Relaxed crystal structures

LuBiO4 (P4/nbm), relaxed in B3LYP:
{"group": "P4/nbm", "origin": 2, "cell": {"a": 5.48, "c": 5.211}, "sites": [["Lu", "2a", 0.25, 0.25, 0], ["Bi", "2d", 0.75, 0.25, 0.5], ["O", "8m", 0.0505, 0.9495, 0.2449]]}

Lu7Bi8AlO32 (C2), relaxed in B3LYP:
{"group": "C2", "cell": {"a": 14.765, "b": 11.775, "c": 10.207, "beta": 133.08}, "sites": [["Lu", "2a", 0, 0, 0], ["Lu", "2a", 0, 0.4912, 0], ["Lu", "2b", 0, 0.5057, 0.5], ["Lu", "4c", 0.003, 0.7467, 0.2505], ["Lu", "4c", 0.0036, 0.2485, 0.7478], ["Bi", "4c", 0.2397, 0.061, 0.5005], ["Bi", "4c", 0.244, 0.8105, 0.7422], ["Bi", "4c", 0.2467, 0.0608, 0.9894], ["Bi", "4c", 0.2499, 0.8176, 0.2491], ["Al", "2b", 0, 0.9779, 0.5], ["O", "4c", 0.0782, 0.0865, 0.4525], ["O", "4c", 0.084, 0.8544, 0.4841], ["O", "4c", 0.092, 0.597, 0.9468], ["O", "4c", 0.093, 0.3513, 0.4923], ["O", "4c", 0.0934, 0.8508, 0.9892], ["O", "4c", 0.0943, 0.1005, 0.9465], ["O", "4c", 0.1004, 0.3465, 0.9954], ["O", "4c", 0.102, 0.5989, 0.4498], ["O", "4c", 0.151, 0.9528, 0.7614], ["O", "4c", 0.1582, 0.6945, 0.7828], ["O", "4c", 0.1588, 0.9467, 0.2855], ["O", "4c", 0.1611, 0.1973, 0.2963], ["O", "4c", 0.1632, 0.4504, 0.7884], ["O", "4c", 0.1651, 0.4435, 0.2866], ["O", "4c", 0.1697, 0.6974, 0.2949], ["O", "4c", 0.172, 0.2043, 0.8057]]}

LuBiO4 (P4212), relaxed in B3LYP:
{"group": "P42_12", "cell": {"a": 7.711, "c": 5.246}, "sites": [["Lu", "2a", 0, 0, 0], ["Lu", "2c", 0, 0.5, 0.015], ["Bi", "4f", 0.2661, 0.2661, 0.5], ["O", "8g", 0.0435, 0.2456, 0.2787], ["O", "8g", 0.0593, 0.7463, 0.787]]}

Lu7Bi8AlO32 (C2), relaxed in r2SCAN:
{"group": "C2", "cell": {"a": 14.744, "b": 10.921, "c": 10.409, "beta": 134.62}, "sites": [["Lu", "2a", 0, 0, 0], ["Lu", "2a", 0, 0.4907, 0], ["Lu", "2b", 0, 0.4846, 0.5], ["Lu", "4c", 0.2462, 0.7385, 0.7588], ["Lu", "4c", 0.2494, 0.2415, 0.7423], ["Bi", "4c", 0.0003, 0.7115, 0.7493], ["Bi", "4c", 0.0067, 0.2553, 0.2548], ["Bi", "4c", 0.223, 0.9789, 0.4861], ["Bi", "4c", 0.2318, 0.9805, 0.9808], ["Al", "2b", 0, 0.0287, 0.5], ["O", "4c", 0.0954, 0.1412, 0.4768], ["O", "4c", 0.0996, 0.6477, 0.5005], ["O", "4c", 0.1019, 0.647, 0.0001], ["O", "4c", 0.1028, 0.3316, 0.714], ["O", "4c", 0.1063, 0.1416, 0.9711], ["O", "4c", 0.106, 0.8417, 0.2564], ["O", "4c", 0.1172, 0.9075, 0.5311], ["O", "4c", 0.1185, 0.34, 0.229], ["O", "4c", 0.1308, 0.3931, 0.9935], ["O", "4c", 0.1313, 0.8251, 0.7957], ["O", "4c", 0.1377, 0.5808, 0.7799], ["O", "4c", 0.1424, 0.0766, 0.7491], ["O", "4c", 0.1442, 0.3917, 0.5034], ["O", "4c", 0.1443, 0.5891, 0.2851], ["O", "4c", 0.145, 0.0935, 0.2723], ["O", "4c", 0.1566, 0.9029, 0.0665]]}

Lu7Bi8RuO32 (P1), relaxed in B3LYP:
{"group": "P1", "cell": {"a": 9.459, "b": 9.486, "c": 9.668, "alpha": 115.22, "beta": 110.02, "gamma": 102.59}, "sites": [["Ru", "1a", 0.6985, 0.3277, 0.3733], ["Lu", "1a", 0.2646, 0.134, 0.1178], ["Lu", "1a", 0.2107, 0.335, 0.8751], ["Lu", "1a", 0.7635, 0.1542, 0.636], ["Lu", "1a", 0.2306, 0.8514, 0.3744], ["Lu", "1a", 0.7991, 0.6664, 0.1234], ["Lu", "1a", 0.7261, 0.8502, 0.8757], ["Lu", "1a", 0.2952, 0.6678, 0.6253], ["Bi", "1a", 0.5437, 0.1711, 0.8949], ["Bi", "1a", 0.4607, 0.8353, 0.1145], ["Bi", "1a", 0.0405, 0.1576, 0.3843], ["Bi", "1a", 0.9587, 0.8388, 0.6058], ["Bi", "1a", 0.0273, 0.6483, 0.8527], ["Bi", "1a", 0.9848, 0.3477, 0.1449], ["Bi", "1a", 0.5334, 0.6626, 0.366], ["Bi", "1a", 0.4687, 0.3448, 0.6366], ["O", "1a", 0.6614, 0.8247, 0.0769], ["O", "1a", 0.3493, 0.1897, 0.9394], ["O", "1a", 0.5694, 0.9093, 0.3834], ["O", "1a", 0.451, 0.0971, 0.6228], ["O", "1a", 0.2589, 0.6836, 0.8443], ["O", "1a", 0.7358, 0.319, 0.1807], ["O", "1a", 0.4902, 0.0825, 0.1731], ["O", "1a", 0.5175, 0.9276, 0.8308], ["O", "1a", 0.1571, 0.8191, 0.5715], ["O", "1a", 0.7981, 0.2045, 0.4158], ["O", "1a", 0.0692, 0.8903, 0.8649], ["O", "1a", -0.0574, 0.0971, 0.1047], ["O", "1a", 0.764, 0.6932, 0.3463], ["O", "1a", 0.2568, 0.315, 0.6633], ["O", "1a", -0.0198, 0.0832, 0.6651], ["O", "1a", 1.0194, 0.906, 0.319], ["O", "1a", 0.1722, 0.32, 0.0861], ["O", "1a", 0.8498, 0.6871, 0.9202], ["O", "1a", 0.0967, 0.4203, 0.402], ["O", "1a", 0.8885, 0.5583, 0.568], ["O", "1a", 0.7767, 0.2005, 0.8856], ["O", "1a", 0.2275, 0.8201, 0.1261], ["O", "1a", 0.0001, 0.5782, 0.176], ["O", "1a", 0.9994, 0.4085, 0.8052], ["O", "1a", 0.6573, 0.3232, 0.5782], ["O", "1a", 0.3469, 0.6913, 0.4284], ["O", "1a", 0.5942, 0.4114, 0.906], ["O", "1a", 0.4104, 0.594, 0.0939], ["O", "1a", 0.2757, 0.1852, 0.3687], ["O", "1a", 0.7393, 0.8234, 0.6387], ["O", "1a", 0.5004, 0.5858, 0.6815], ["O", "1a", 0.5339, 0.394, 0.3325]]}

Lu7Bi8HfO32 (I4), relaxed in r2SCAN:
{"group": "I4", "cell": {"a": 10.754, "c": 10.409}, "sites": [["Lu", "2a", 0, 0, 0], ["Lu", "4b", 0, 0.5, 0.0142], ["Lu", "8c", 0.2487, 0.2492, 0.5072], ["Bi", "8c", 0.0161, 0.7501, 0.2573], ["Bi", "8c", 0.0165, 0.7491, 0.7577], ["Hf", "2a", 0, 0, 0.502], ["O", "8c", 0.0872, 0.8512, 0.6058], ["O", "8c", 0.0979, 0.6489, 0.9016], ["O", "8c", 0.0989, 0.649, 0.3995], ["O", "8c", 0.0988, 0.8516, 0.115], ["O", "8c", 0.101, 0.1432, 0.3745], ["O", "8c", 0.1085, 0.3517, 0.6451], ["O", "8c", 0.1101, 0.1454, 0.8651], ["O", "8c", 0.1099, 0.3532, 0.1468]]}

Lu7Bi8ScO32 (I222), relaxed in B3LYP:
{"group": "I222", "cell": {"a": 10.475, "b": 10.825, "c": 10.897}, "sites": [["Lu", "2a", 0, 0, 0], ["Lu", "2b", 0.5, 0, 0], ["Lu", "2c", 0, 0, 0.5], ["Lu", "8k", 0.0082, 0.2513, 0.2497], ["Bi", "8k", 0.2478, 0.269, 0.9996], ["Bi", "8k", 0.2494, 0.4989, 0.2669], ["Sc", "2d", 0, 0.5, 0], ["O", "8k", 0.1016, 0.3492, 0.9063], ["O", "8k", 0.1062, 0.0993, 0.8435], ["O", "8k", 0.1059, 0.4025, 0.6567], ["O", "8k", 0.1069, 0.1557, 0.5972], ["O", "8k", 0.1384, 0.3997, 0.1436], ["O", "8k", 0.1398, 0.1439, 0.1005], ["O", "8k", 0.1413, 0.1023, 0.3549], ["O", "8k", 0.141, 0.3552, 0.3991]]}

Lu7Bi8RhO32 (C2), relaxed in B3LYP:
{"group": "C2", "cell": {"a": 14.932, "b": 11.155, "c": 10.514, "beta": 134.62}, "sites": [["Lu", "2a", 0, 0, 0], ["Lu", "2a", 0, 0.4895, 0], ["Lu", "2b", 0, 0.4828, 0.5], ["Lu", "4c", 0.2463, 0.7399, 0.2536], ["Lu", "4c", 0.2486, 0.7302, 0.7603], ["Bi", "4c", 0.0013, 0.7101, 0.7503], ["Bi", "4c", 0.0045, 0.2541, 0.2517], ["Bi", "4c", 0.2273, 0.9753, 0.4878], ["Bi", "4c", 0.2361, 0.9702, 0.9866], ["Rh", "2b", 0, 0.034, 0.5], ["O", "4c", 0.0964, 0.6478, 0.4967], ["O", "4c", 0.099, 0.1445, 0.48], ["O", "4c", 0.1, 0.1427, 0.9694], ["O", "4c", 0.0996, 0.6451, 0.9973], ["O", "4c", 0.1053, 0.3274, 0.7188], ["O", "4c", 0.1093, 0.833, 0.2618], ["O", "4c", 0.1147, 0.909, 0.5216], ["O", "4c", 0.1221, 0.3336, 0.237], ["O", "4c", 0.127, 0.3898, 0.9903], ["O", "4c", 0.1369, 0.816, 0.8026], ["O", "4c", 0.1398, 0.5746, 0.7813], ["O", "4c", 0.1427, 0.3912, 0.5042], ["O", "4c", 0.1428, 0.5833, 0.2841], ["O", "4c", 0.1489, 0.073, 0.7625], ["O", "4c", 0.1492, 0.0851, 0.2744], ["O", "4c", 0.1528, 0.8998, 0.0611]]}

Lu7Bi8MnO32 (C2), relaxed in B3LYP:
{"group": "C2", "cell": {"a": 14.786, "b": 11.743, "c": 10.227, "beta": 132.62}, "sites": [["Lu", "2a", 0, 0, 0], ["Lu", "2a", 0, 0.4945, 0], ["Lu", "2b", 0, 0.5047, 0.5], ["Lu", "4c", 0.0016, 0.7507, 0.2503], ["Lu", "4c", 0.0041, 0.2481, 0.7475], ["Bi", "4c", 0.2427, 0.0636, 0.5011], ["Bi", "4c", 0.2494, 0.5625, 0.0026], ["Bi", "4c", 0.2486, 0.8138, 0.7498], ["Bi", "4c", 0.2498, 0.3181, 0.7501], ["Mn", "2b", 0, 0.9793, 0.5], ["O", "4c", 0.0817, 0.0902, 0.4544], ["O", "4c", 0.0868, 0.8571, 0.4895], ["O", "4c", 0.0895, 0.5999, 0.9419], ["O", "4c", 0.0942, 0.3511, 0.4924], ["O", "4c", 0.0943, 0.8509, 0.9921], ["O", "4c", 0.0949, 0.1009, 0.9472], ["O", "4c", 0.095, 0.3467, 0.9905], ["O", "4c", 0.0999, 0.6015, 0.4491], ["O", "4c", 0.1591, 0.6961, 0.7828], ["O", "4c", 0.1592, 0.949, 0.2862], ["O", "4c", 0.1614, 0.4509, 0.7836], ["O", "4c", 0.1622, 0.2, 0.2975], ["O", "4c", 0.1631, 0.9472, 0.7863], ["O", "4c", 0.1655, 0.4479, 0.2848], ["O", "4c", 0.1685, 0.6999, 0.2959], ["O", "4c", 0.1728, 0.2035, 0.8061]]}

Lu7Bi8ZrO32 (I222), relaxed in B3LYP:
{"group": "I222", "cell": {"a": 10.494, "b": 10.858, "c": 10.893}, "sites": [["Lu", "2a", 0, 0, 0], ["Lu", "2b", 0.5, 0, 0], ["Lu", "2c", 0, 0, 0.5], ["Lu", "8k", 0.0073, 0.251, 0.2498], ["Bi", "8k", 0.2498, 0.2667, 0.9989], ["Bi", "8k", 0.2497, 0.4998, 0.2669], ["Zr", "2d", 0, 0.5, 0], ["O", "8k", 0.0999, 0.3495, 0.9074], ["O", "8k", 0.1072, 0.1001, 0.846], ["O", "8k", 0.1069, 0.4003, 0.6545], ["O", "8k", 0.1086, 0.1527, 0.6], ["O", "8k", 0.1343, 0.4053, 0.1406], ["O", "8k", 0.1392, 0.1454, 0.1026], ["O", "8k", 0.1398, 0.3563, 0.3961], ["O", "8k", 0.1422, 0.1045, 0.3562]]}

CaLu7Bi8O32 (P1), relaxed in B3LYP:
{"group": "P1", "cell": {"a": 9.354, "b": 9.435, "c": 9.38, "alpha": 112.34, "beta": 108.39, "gamma": 108.44}, "sites": [["Ca", "1a", 0.7465, 0.3803, 0.3795], ["Lu", "1a", 0.2533, 0.1255, 0.1273], ["Lu", "1a", 0.2544, 0.3716, 0.8698], ["Lu", "1a", 0.7446, 0.1273, 0.6307], ["Lu", "1a", 0.2514, 0.8732, 0.373], ["Lu", "1a", 0.7463, 0.6284, 0.1273], ["Lu", "1a", 0.7475, 0.8841, 0.8831], ["Lu", "1a", 0.2519, 0.622, 0.6239], ["Bi", "1a", 0.5183, 0.134, 0.8856], ["Bi", "1a", 0.4793, 0.8715, 0.1162], ["Bi", "1a", -0.0242, 0.1082, 0.3845], ["Bi", "1a", 1.0198, 0.881, 0.6427], ["Bi", "1a", -0.0229, 0.6149, 0.8667], ["Bi", "1a", 1.0241, 0.3923, 0.1204], ["Bi", "1a", 0.5202, 0.6365, 0.3829], ["Bi", "1a", 0.4828, 0.3748, 0.6155], ["O", "1a", 0.7054, 0.8721, 0.1253], ["O", "1a", 0.2901, 0.1272, 0.8751], ["O", "1a", 0.5044, 0.9023, 0.3523], ["O", "1a", 0.493, 0.088, 0.6462], ["O", "1a", 0.3125, 0.6351, 0.8859], ["O", "1a", 0.6903, 0.3686, 0.1109], ["O", "1a", 0.4929, 0.1002, 0.1441], ["O", "1a", 0.4949, 0.8976, 0.8472], ["O", "1a", 0.1797, 0.8122, 0.5643], ["O", "1a", 0.8097, 0.1797, 0.4358], ["O", "1a", -0.0053, 0.9133, 0.8602], ["O", "1a", 0.0059, 0.1215, 0.1761], ["O", "1a", 0.7891, 0.6742, 0.4128], ["O", "1a", 0.2046, 0.3397, 0.5908], ["O", "1a", -0.0064, 0.0918, 0.6397], ["O", "1a", 1.0066, 0.8966, 0.3411], ["O", "1a", 0.1881, 0.3155, 0.066], ["O", "1a", 0.8148, 0.689, 0.9337], ["O", "1a", 0.004, 0.3813, 0.3316], ["O", "1a", 1.0133, 0.6197, 0.6633], ["O", "1a", 0.7969, 0.1623, 0.912], ["O", "1a", 0.2045, 0.838, 0.0897], ["O", "1a", -0.0074, 0.6022, 0.149], ["O", "1a", 1.0098, 0.4054, 0.8602], ["O", "1a", 0.7117, 0.3744, 0.6391], ["O", "1a", 0.2913, 0.6307, 0.3733], ["O", "1a", 0.5031, 0.4044, 0.85], ["O", "1a", 0.4925, 0.5882, 0.1426], ["O", "1a", 0.3166, 0.1356, 0.3881], ["O", "1a", 0.6836, 0.867, 0.6195], ["O", "1a", 0.5035, 0.6122, 0.6656], ["O", "1a", 0.487, 0.4019, 0.3598]]}

LaLu7Bi8O32 (I4), relaxed in B3LYP:
{"group": "I4", "cell": {"a": 10.989, "c": 10.537}, "sites": [["La", "2a", 0, 0, 0], ["Lu", "2a", 0, 0, 0.4992], ["Lu", "4b", 0, 0.5, 0.4841], ["Lu", "8c", 0.2471, 0.751, 0.4921], ["Bi", "8c", 0.0136, 0.2528, 0.7389], ["Bi", "8c", 0.0166, 0.252, 0.2442], ["O", "8c", 0.0926, 0.1534, 0.3862], ["O", "8c", 0.0928, 0.347, 0.0991], ["O", "8c", 0.0933, 0.3472, 0.5971], ["O", "8c", 0.1003, 0.1586, 0.8767], ["O", "8c", 0.1016, 0.6471, 0.3545], ["O", "8c", 0.1025, 0.8496, 0.6269], ["O", "8c", 0.1049, 0.649, 0.8529], ["O", "8c", 0.1109, 0.8444, 0.1371]]}
